Relaxed structures from a DFT study of Hf on Zn's site in MgZnO2 (Pmc21)

They can include metastable forms and reference structures, such as a clean host or a free molecule. Learned potentials proposed many of the starting structures, and made any amorphous part.

A periodic cell (HfMg16O32Zn15, charge +2), relaxed in r2SCAN:
64
Lattice="-6.5291 5.614 5.1527 -6.5291 5.614 -5.1527 -6.5291 -5.614 5.1527" pbc="T T T"
Mg -6.566 4.588 -2.591
O -8.191 3.747 -1.976
O -4.898 3.798 -1.988
O -9.8 6.512 -1.961
Mg -9.776 0.932 -0.083
Zn -11.428 3.808 -0.062
Mg -6.536 0.983 0.015
Mg -3.261 0.984 0.015
Zn -8.182 3.735 0.005
Zn -4.899 3.735 0.001
Mg -13.042 6.577 0.008
Mg -9.813 6.577 0.008
Zn -11.427 9.353 0.01
O -8.204 1.848 0.597
O -4.898 1.862 0.604
O -13.039 4.689 0.613
O -9.816 4.689 0.613
O -6.545 4.659 0.61
O -11.427 7.482 0.609
O -13.056 10.332 0.602
O -11.427 1.834 0.698
Mg -9.759 -1.026 2.562
Mg -6.53 -0.959 2.568
Mg -3.267 -0.958 2.569
Zn -14.786 1.893 2.559
Zn -8.07 1.893 2.558
Zn -4.899 1.863 2.584
Mg -6.525 4.619 2.577
Mg -13.102 4.749 2.574
Mg -9.753 4.75 2.575
Zn -14.689 7.495 2.574
Zn -11.427 7.515 2.59
Hf -11.429 1.874 2.679
O -4.898 -1.903 3.126
O -11.428 3.785 3.14
O -16.346 6.523 3.106
O -8.134 -1.866 3.177
O -13.057 0.907 3.197
O -9.799 0.908 3.196
O -6.526 0.898 3.192
O -14.664 3.747 3.164
O -8.19 3.747 3.163
O -4.899 3.736 3.181
O -13.06 6.576 3.203
O -9.794 6.576 3.203
Mg -6.55 -4.682 5.071
Zn -8.144 -1.879 5.158
Mg -13.123 0.905 5.239
Mg -9.732 0.905 5.239
Zn -14.701 3.748 5.155
Zn -8.155 3.748 5.155
Zn -11.428 3.816 5.246
O -11.428 1.854 5.536
O -14.714 1.869 5.74
O -8.141 1.869 5.74
O -13.07 4.711 5.746
O -9.786 4.711 5.746
O -8.122 -3.766 5.75
O -9.782 -0.955 5.763
O -16.328 4.719 5.755
Zn -11.428 1.853 7.627
Mg -9.8 -0.995 7.731
Zn -14.695 1.881 7.727
O -13.037 0.908 8.26

A periodic cell (HfMg16O32Zn15, charge +2), relaxed in r2SCAN:
64
Lattice="-6.5291 5.614 5.1527 -6.5291 5.614 -5.1527 -6.5291 -5.614 5.1527" pbc="T T T"
Mg -6.557 4.553 -2.617
Mg -9.785 4.652 -2.566
O -8.181 3.725 -1.981
O -4.89 3.771 -1.99
O -9.805 6.513 -1.968
Mg -9.768 0.917 0.006
Mg -6.522 0.958 -0.001
Mg -3.261 0.957 -0.002
Zn -8.155 3.727 -0.001
Zn -4.888 3.728 0.001
Zn -11.42 3.769 0.016
Mg -13.035 6.571 -0.002
Mg -9.802 6.568 -0.003
Zn -11.418 9.327 -0.006
O -8.168 1.845 0.582
O -4.891 1.851 0.584
O -13.048 4.685 0.586
O -9.79 4.681 0.585
O -6.525 4.662 0.622
O -11.417 7.465 0.607
O -13.054 10.286 0.581
O -11.42 1.824 0.779
Mg -9.753 -1.06 2.537
Zn -14.791 1.877 2.539
Zn -8.052 1.876 2.54
Mg -13.095 4.729 2.543
Mg -9.745 4.728 2.543
Mg -6.525 -0.961 2.587
Zn -4.892 1.86 2.563
Mg -16.317 4.615 2.591
Mg -6.522 4.616 2.591
Zn -14.684 7.479 2.575
Zn -11.419 7.485 2.585
Hf -11.421 1.848 2.845
O -13.104 0.859 3.125
O -9.736 0.86 3.127
O -11.42 3.803 3.092
O -8.129 -1.888 3.171
O -4.891 -1.902 3.159
O -6.506 0.899 3.185
O -14.653 3.728 3.157
O -8.187 3.729 3.157
O -4.89 3.728 3.169
O -16.34 6.516 3.161
O -13.06 6.554 3.187
O -9.78 6.552 3.186
O -11.42 1.851 5.107
Zn -14.674 3.727 5.146
Zn -8.164 3.73 5.147
Mg -6.543 -4.696 5.158
Zn -8.151 -1.887 5.151
Mg -13.132 0.877 5.171
Mg -9.708 0.877 5.175
Zn -11.422 3.835 5.222
O -8.144 -3.77 5.734
O -14.69 1.849 5.742
O -8.149 1.851 5.741
O -16.311 4.671 5.734
O -9.78 -0.953 5.775
O -13.057 4.691 5.764
O -9.784 4.69 5.763
Zn -14.687 1.865 7.728
Zn -11.42 1.852 7.91
O -13.029 0.903 8.313

A periodic cell (HfMg40O80Zn39, charge +2), relaxed in r2SCAN:
160
Lattice="13.0582 0 0 6.5291 5.614 -10.3053 6.5291 11.228 5.1527" pbc="T T T"
Mg 6.493 4.571 -7.733
Mg 9.826 4.571 -7.733
Mg 13.068 4.645 -7.742
Mg 16.309 4.646 -7.741
Zn 11.54 7.519 -7.741
Zn 14.688 7.49 -7.728
Zn 17.833 7.518 -7.743
Mg 13.066 10.295 -7.737
Mg 16.311 10.295 -7.735
Mg 9.842 10.374 -7.719
Mg 19.534 10.373 -7.718
Hf 8.157 7.492 -7.574
O 21.218 9.406 -7.157
O 6.523 6.518 -7.1
O 9.793 6.519 -7.1
O 13.067 6.515 -7.113
O 16.308 6.515 -7.111
O 11.412 9.371 -7.148
O 14.688 9.368 -7.147
O 17.965 9.37 -7.148
O 13.059 12.16 -7.138
O 16.317 12.16 -7.138
O 19.579 12.203 -7.116
O 22.859 12.204 -7.115
Zn 14.694 3.745 -5.166
Mg 13.067 12.205 -5.161
Mg 16.313 12.204 -5.161
Zn 14.684 14.977 -5.174
Zn 17.945 14.986 -5.17
Zn 21.212 14.993 -5.159
Zn 24.477 14.987 -5.169
Zn 4.871 3.72 -5.14
Zn 8.161 3.715 -5.131
Zn 11.456 3.719 -5.138
Mg 6.459 6.518 -5.052
Mg 9.861 6.517 -5.051
Mg 13.08 6.56 -5.138
Mg 16.298 6.562 -5.136
Zn 11.459 9.369 -5.143
Zn 14.689 9.369 -5.148
Zn 17.929 9.369 -5.143
Mg 19.574 12.235 -5.144
Mg 22.865 12.234 -5.142
Zn 8.168 9.444 -5.024
O 8.16 7.473 -4.801
O 11.453 7.486 -4.571
O 14.688 7.49 -4.558
O 17.927 7.486 -4.571
O 9.817 10.337 -4.573
O 13.064 10.332 -4.554
O 16.318 10.329 -4.556
O 19.571 10.336 -4.575
O 11.445 13.117 -4.561
O 14.69 13.113 -4.556
O 17.936 13.116 -4.561
O 21.22 13.11 -4.568
O 19.572 15.938 -4.556
O 22.854 15.939 -4.555
O 6.52 4.658 -4.539
O 9.804 4.656 -4.54
O 13.068 4.692 -4.54
O 16.317 4.694 -4.54
O 13.063 15.944 -4.532
O 16.307 15.945 -4.532
Zn 4.897 1.864 -2.589
Zn 8.164 1.858 -2.569
Zn 11.434 1.864 -2.589
Zn 14.691 1.858 -2.621
Mg 6.521 4.62 -2.567
Mg 9.801 4.62 -2.567
Mg 13.065 4.646 -2.578
Mg 16.315 4.649 -2.578
Zn 8.158 7.473 -2.64
Zn 11.46 7.491 -2.567
Zn 14.687 7.494 -2.57
Zn 17.922 7.491 -2.568
Mg 9.816 10.283 -2.584
Mg 13.069 10.286 -2.577
Mg 16.314 10.285 -2.579
Mg 19.568 10.284 -2.586
Zn 11.432 13.088 -2.573
Zn 14.697 13.097 -2.568
Zn 17.963 13.088 -2.573
Zn 21.227 13.101 -2.578
O 6.535 6.528 -2.055
O 9.785 6.529 -2.057
O 8.162 9.35 -2.086
O 4.879 3.742 -1.978
O 8.161 3.743 -1.982
O 11.443 3.742 -1.977
O 14.69 3.724 -1.962
O 13.066 6.513 -1.968
O 16.313 6.517 -1.97
O 11.437 9.368 -2.005
O 14.691 9.369 -1.987
O 17.947 9.369 -2.007
O 9.796 12.144 -1.989
O 19.596 12.145 -1.99
O 13.065 12.156 -1.969
O 16.326 12.156 -1.97
O 11.397 14.971 -1.973
O 14.689 15.006 -1.974
O 17.981 14.971 -1.972
O 21.218 14.979 -1.992
Mg 6.531 6.572 -0.053
Mg 9.791 6.571 -0.054
Zn 8.165 9.345 -0.06
Mg 3.292 0.934 -0.038
Mg 13.027 0.934 -0.037
Mg 6.531 0.962 -0.009
Mg 9.788 0.963 -0.009
Zn 4.9 3.751 -0.001
Zn 8.163 3.752 0.003
Zn 11.424 3.752 -0.001
Zn 14.691 3.834 -0.023
Mg 13.058 6.584 -0.001
Mg 16.323 6.586 -0.002
Zn 11.433 9.362 -0.01
Zn 14.694 9.36 0.004
Zn 17.955 9.365 -0.012
Mg 9.794 12.176 -0.021
Mg 13.061 12.174 0.002
Mg 16.327 12.175 0.002
Mg 19.595 12.177 -0.022
O 8.161 7.47 0.537
O 4.878 1.862 0.606
O 8.159 1.87 0.595
O 11.441 1.862 0.605
O 3.26 4.697 0.627
O 6.522 4.708 0.591
O 9.801 4.708 0.592
O 13.064 4.696 0.628
O 11.414 7.47 0.563
O 14.691 7.472 0.592
O 17.968 7.472 0.563
O 9.781 10.299 0.562
O 13.057 10.303 0.6
O 16.329 10.304 0.6
O 19.605 10.3 0.562
O 11.421 13.071 0.586
O 14.694 13.072 0.596
O 17.967 13.07 0.586
O 21.223 13.088 0.565
O 1.631 1.842 0.755
Zn 8.158 7.493 2.536
Mg 6.538 10.275 2.536
Mg 9.782 10.274 2.535
Zn 4.918 7.518 2.555
Zn 11.403 7.515 2.555
Zn 14.692 7.527 2.579
Mg 13.052 10.284 2.571
Mg 16.326 10.286 2.571
O 8.159 9.371 3.147
O 11.41 9.39 3.152
O 14.689 9.397 3.163
O 17.967 9.392 3.152
O 9.779 12.145 3.173
O 19.605 12.144 3.175
O 13.049 12.155 3.181
O 16.336 12.156 3.181

A periodic cell (HfMg16O32Zn15, charge +2), relaxed in HSE06:
64
Lattice="-6.5291 5.614 5.1527 -6.5291 5.614 -5.1527 -6.5291 -5.614 5.1527" pbc="T T T"
Mg -6.564 4.583 -2.595
O -8.187 3.748 -1.975
O -4.899 3.791 -1.987
O -9.802 6.517 -1.966
Mg -9.768 0.927 -0.074
Zn -11.427 3.819 -0.064
Mg -6.533 0.98 0.011
Mg -3.264 0.98 0.01
Zn -8.179 3.735 0.004
Zn -4.898 3.733 0.003
Mg -13.043 6.578 0.006
Mg -9.813 6.578 0.005
Zn -11.428 9.346 0.008
O -8.197 1.852 0.599
O -4.898 1.862 0.604
O -13.042 4.689 0.608
O -9.813 4.689 0.609
O -6.543 4.663 0.608
O -11.428 7.48 0.612
O -13.059 10.324 0.598
O -11.428 1.84 0.698
Mg -9.762 -1.031 2.558
Mg -6.533 -0.955 2.57
Mg -3.264 -0.956 2.571
Zn -14.794 1.896 2.556
Zn -8.061 1.897 2.556
Zn -4.899 1.868 2.582
Mg -6.522 4.627 2.577
Mg -13.106 4.744 2.57
Mg -9.75 4.743 2.571
Zn -14.69 7.498 2.575
Zn -11.428 7.51 2.59
Hf -11.424 1.865 2.685
O -4.899 -1.898 3.129
O -11.428 3.775 3.144
O -16.347 6.529 3.115
O -8.139 -1.866 3.177
O -13.062 0.906 3.193
O -9.791 0.905 3.193
O -6.523 0.903 3.188
O -14.67 3.746 3.163
O -8.185 3.746 3.163
O -4.898 3.738 3.181
O -13.064 6.571 3.196
O -9.791 6.57 3.195
Mg -6.559 -4.688 5.079
Zn -8.148 -1.879 5.156
Mg -13.12 0.909 5.239
Mg -9.736 0.91 5.239
Zn -14.698 3.742 5.154
Zn -8.158 3.742 5.154
Zn -11.427 3.82 5.253
O -11.428 1.863 5.545
O -14.711 1.867 5.743
O -8.144 1.867 5.744
O -13.07 4.708 5.747
O -9.785 4.708 5.748
O -8.129 -3.762 5.752
O -9.783 -0.95 5.761
O -16.326 4.71 5.75
Zn -11.428 1.859 7.64
Mg -9.804 -0.987 7.73
Zn -14.694 1.883 7.727
O -13.037 0.915 8.267

A periodic cell (HfMg16O32Zn15, charge +1, net moment 1 μB), relaxed in HSE06:
64
Lattice="-6.5291 5.614 5.1527 -6.5291 5.614 -5.1527 -6.5291 -5.614 5.1527" pbc="T T T"
Mg -6.565 4.583 -2.605
O -8.187 3.748 -1.986
O -4.9 3.789 -1.999
O -9.803 6.518 -1.973
Mg -9.774 0.929 -0.073
Zn -11.429 3.809 -0.06
Mg -6.536 0.98 0
Mg -3.265 0.98 0
Zn -8.183 3.737 -0.005
Zn -4.9 3.738 -0.007
Mg -13.043 6.58 -0.005
Mg -9.815 6.58 -0.005
Zn -11.429 9.352 -0.004
O -8.196 1.853 0.586
O -4.901 1.864 0.589
O -13.045 4.697 0.599
O -9.813 4.697 0.6
O -6.545 4.663 0.604
O -11.429 7.484 0.598
O -13.06 10.324 0.59
O -11.428 1.831 0.72
Mg -9.764 -1.032 2.547
Zn -14.789 1.894 2.545
Zn -8.07 1.893 2.545
Mg -6.534 -0.955 2.567
Mg -3.266 -0.955 2.567
Zn -4.9 1.864 2.568
Mg -6.524 4.628 2.572
Mg -13.108 4.742 2.558
Mg -9.75 4.742 2.559
Zn -14.695 7.494 2.569
Zn -11.429 7.506 2.578
Hf -11.433 1.882 2.709
O -4.9 -1.899 3.123
O -11.429 3.787 3.137
O -16.351 6.527 3.112
O -8.142 -1.866 3.167
O -13.065 0.898 3.186
O -9.795 0.898 3.186
O -6.526 0.904 3.179
O -14.673 3.746 3.154
O -8.186 3.746 3.153
O -4.9 3.734 3.168
O -13.064 6.568 3.186
O -9.795 6.568 3.186
Mg -6.555 -4.685 5.081
Zn -8.146 -1.878 5.148
Zn -14.695 3.746 5.144
Zn -8.163 3.747 5.144
Mg -13.129 0.904 5.23
Mg -9.729 0.904 5.231
Zn -11.429 3.826 5.247
O -11.429 1.857 5.493
O -8.133 -3.762 5.738
O -14.715 1.869 5.734
O -8.143 1.869 5.734
O -16.327 4.71 5.743
O -13.073 4.716 5.746
O -9.786 4.716 5.746
O -9.784 -0.951 5.757
Zn -11.429 1.859 7.624
Mg -9.806 -0.986 7.725
Zn -14.692 1.879 7.722
O -13.036 0.913 8.266

A periodic cell (HfMg16O32Zn15, charge +2), relaxed in DD-RSH-CAM:
64
Lattice="-6.5291 5.614 5.1527 -6.5291 5.614 -5.1527 -6.5291 -5.614 5.1527" pbc="T T T"
Mg -6.562 4.583 -2.595
O -8.182 3.751 -1.982
O -4.898 3.788 -1.993
O -9.803 6.521 -1.96
Mg -9.757 0.916 -0.061
Zn -11.428 3.825 -0.063
Mg -6.53 0.967 0.005
Mg -3.267 0.967 0.006
Zn -8.173 3.738 0.002
Zn -4.899 3.736 0.004
Mg -13.045 6.574 0.007
Mg -9.81 6.574 0.007
Zn -11.428 9.348 0
O -8.187 1.85 0.593
O -4.899 1.858 0.593
O -13.045 4.69 0.608
O -9.81 4.69 0.608
O -6.541 4.673 0.613
O -11.427 7.477 0.602
O -13.059 10.319 0.605
O -11.427 1.836 0.705
Mg -9.764 -1.031 2.558
Mg -6.536 -0.947 2.575
Mg -3.261 -0.947 2.575
Zn -14.798 1.896 2.553
Zn -8.057 1.896 2.553
Zn -4.898 1.867 2.577
Mg -6.52 4.643 2.578
Mg -13.112 4.742 2.562
Mg -9.742 4.743 2.562
Zn -14.69 7.494 2.576
Zn -11.428 7.5 2.584
Hf -11.43 1.873 2.677
O -4.898 -1.887 3.125
O -11.427 3.772 3.144
O -16.345 6.535 3.134
O -8.144 -1.862 3.17
O -13.057 0.909 3.19
O -9.798 0.909 3.189
O -6.522 0.907 3.192
O -8.179 3.75 3.157
O -4.899 3.744 3.169
O -14.676 3.75 3.157
O -13.064 6.561 3.194
O -9.791 6.561 3.194
Mg -6.569 -4.698 5.092
Zn -8.153 -1.876 5.155
Mg -13.118 0.908 5.236
Mg -9.736 0.908 5.236
Zn -14.694 3.742 5.152
Zn -8.161 3.743 5.152
Zn -11.428 3.818 5.259
O -11.427 1.857 5.548
O -8.139 -3.764 5.745
O -14.707 1.861 5.74
O -8.148 1.861 5.74
O -9.785 -0.941 5.765
O -16.325 4.705 5.758
O -13.068 4.706 5.756
O -9.787 4.706 5.756
Mg -9.806 -0.971 7.73
Zn -14.694 1.88 7.728
Zn -11.428 1.86 7.659
O -13.039 0.921 8.287

A periodic cell (HfMg16O32Zn15, charge +1, net moment 1 μB), relaxed in DD-RSH-CAM:
64
Lattice="-6.5291 5.614 5.1527 -6.5291 5.614 -5.1527 -6.5291 -5.614 5.1527" pbc="T T T"
Mg -6.56 4.584 -2.605
O -8.182 3.753 -1.993
O -4.9 3.782 -2.003
O -9.806 6.522 -1.968
Mg -9.764 0.917 -0.058
Zn -11.429 3.818 -0.062
Mg -6.532 0.968 -0.005
Mg -3.269 0.968 -0.005
Zn -8.177 3.74 -0.006
Zn -4.9 3.741 -0.005
Mg -13.046 6.575 -0.003
Mg -9.812 6.575 -0.003
Zn -11.429 9.351 -0.01
O -8.186 1.852 0.579
O -4.9 1.861 0.58
O -13.05 4.698 0.599
O -9.809 4.698 0.599
O -6.543 4.673 0.608
O -11.429 7.479 0.589
O -13.062 10.316 0.597
O -11.43 1.832 0.721
Mg -9.769 -1.03 2.547
Zn -14.795 1.895 2.542
Zn -8.063 1.895 2.542
Mg -6.538 -0.945 2.569
Mg -3.263 -0.945 2.57
Zn -4.9 1.865 2.565
Mg -6.521 4.645 2.573
Mg -13.115 4.744 2.551
Mg -9.743 4.743 2.551
Zn -14.695 7.493 2.57
Zn -11.429 7.496 2.573
Hf -11.427 1.864 2.701
O -4.9 -1.885 3.118
O -14.679 3.751 3.147
O -11.43 3.78 3.133
O -8.18 3.751 3.147
O -16.348 6.533 3.133
O -8.148 -1.861 3.16
O -13.065 0.901 3.183
O -9.792 0.9 3.183
O -6.524 0.908 3.184
O -4.9 3.741 3.158
O -13.065 6.56 3.186
O -9.794 6.56 3.186
Mg -6.566 -4.698 5.094
Zn -8.153 -1.875 5.146
Zn -14.692 3.745 5.143
Zn -8.166 3.745 5.143
Mg -13.124 0.904 5.225
Mg -9.734 0.904 5.225
Zn -11.429 3.826 5.25
O -11.429 1.857 5.502
O -8.143 -3.763 5.732
O -14.709 1.862 5.731
O -8.149 1.862 5.731
O -16.326 4.702 5.749
O -9.786 -0.942 5.761
O -13.071 4.714 5.753
O -9.787 4.714 5.753
Zn -11.429 1.861 7.648
Mg -9.808 -0.969 7.725
Zn -14.693 1.878 7.722
O -13.039 0.919 8.286
